Relaxed structures from a DFT study of gaseous GeH3(iPr); name: isopropylgermane

They can include metastable forms and fragments. An ion may have rearranged or come apart. Learned potentials proposed many of the starting structures.

The neutral form of GeH3(iPr) (3 C, 1 Ge and 10 H atoms, singlet), relaxed in ωB97X-D3(BJ):
14
pbc="F F F"
Ge 1.071 -0.327 -1.303
H 2.298 0.38 -0.695
H 0.741 0.336 -2.653
H 1.428 -1.804 -1.55
C -0.123 -0.877 1.257
C -0.442 -0.176 -0.067
C -0.819 1.294 0.141
H -0.977 -0.817 1.954
H 0.116 -1.943 1.111
H 0.742 -0.407 1.756
H -1.288 -0.696 -0.55
H 0.016 1.857 0.591
H -1.08 1.789 -0.808
H -1.684 1.39 0.819

The cation of GeH3(iPr) (3 C, 1 Ge and 10 H atoms, charge +1, doublet), relaxed in ωB97X-D3(BJ):
14
pbc="F F F"
Ge -0.615 1.486 0.915
H -0.057 2.684 0.162
H -0.157 1.292 2.353
H -2.026 1.034 0.564
C 0.105 -1.387 0.657
C 0.539 -0.168 -0.083
C 0.199 -0.004 -1.526
H -0.935 -1.673 0.438
H 0.271 -1.325 1.742
H 0.746 -2.219 0.292
H 1.494 0.282 0.243
H 0.427 0.996 -1.921
H 0.849 -0.713 -2.082
H -0.841 -0.285 -1.755
